Relaxed point defects in Ge5Se4S (C2/m)

Each is one defect in a periodic cell, named by the atoms that it adds and removes. Nearby atoms may have rearranged, and its site needn't be the most stable one. Unless it was free, the lattice is the bulk crystal's, which may come from another functional.

One S vacancy (Ge30S5Se24), relaxed in r2SCAN:
59
Lattice="1.783 5.9202 8.4083 -1.783 5.9202 -8.4083 -16.6363 0 -16.8063" pbc="T T T"
Se -17.359 5.92 -22.605
Ge -16.14 5.92 -20.14
Se -14.91 5.92 -17.576
Ge -16.56 3.975 -16.831
Ge -16.56 7.865 -16.831
Se -11.939 3.927 -15.956
Se -11.939 7.913 -15.956
Ge -13.634 2.109 -15.069
Ge -13.687 5.92 -15.069
Ge -13.634 9.731 -15.069
Se -15.459 3.86 -14.268
Se -8.886 5.92 -14.309
Se -15.459 7.98 -14.268
Ge -10.819 3.904 -13.388
Ge -10.819 7.937 -13.388
S -12.477 2.139 -12.605
S -12.477 5.92 -12.605
S -12.477 9.701 -12.605
Ge -14.136 3.904 -11.822
Ge -7.478 5.92 -11.824
Ge -14.136 7.937 -11.822
Se -9.495 3.86 -10.942
Se -9.495 7.98 -10.942
Ge -11.32 2.109 -10.141
Ge -11.267 5.92 -10.141
Ge -11.32 9.731 -10.141
Se -13.016 3.927 -9.253
Se -13.016 7.913 -9.253
Se -6.482 5.92 -9.202
Ge -1.96 5.92 -8.453
Ge -8.394 3.975 -8.378
Ge -8.394 7.865 -8.378
Se -3.593 3.992 -7.602
Se -10.045 5.92 -7.634
Se -3.593 7.849 -7.602
Ge -5.355 1.9 -6.703
Ge -5.355 9.941 -6.703
Ge -5.238 5.92 -6.628
Se -7.187 3.972 -5.849
Se -7.187 7.869 -5.849
Ge -8.815 5.92 -5.07
Ge -2.361 4.056 -5.021
Ge -2.361 7.784 -5.021
S -4.159 1.793 -4.202
S -4.159 10.047 -4.202
Ge -5.958 4.056 -3.382
Ge -5.958 7.784 -3.382
Se -1.132 3.972 -2.554
Se -7.596 5.92 -2.605
Se -1.132 7.869 -2.554
Ge -3.081 5.92 -1.775
Ge -2.963 1.9 -1.7
Ge -2.963 9.941 -1.7
Se -4.726 3.992 -0.801
Se -4.726 7.849 -0.801
Ge -6.358 5.92 0.05
Se -1.836 5.92 0.799
Ge -0.84 5.92 3.42
Se 0.568 5.92 5.906
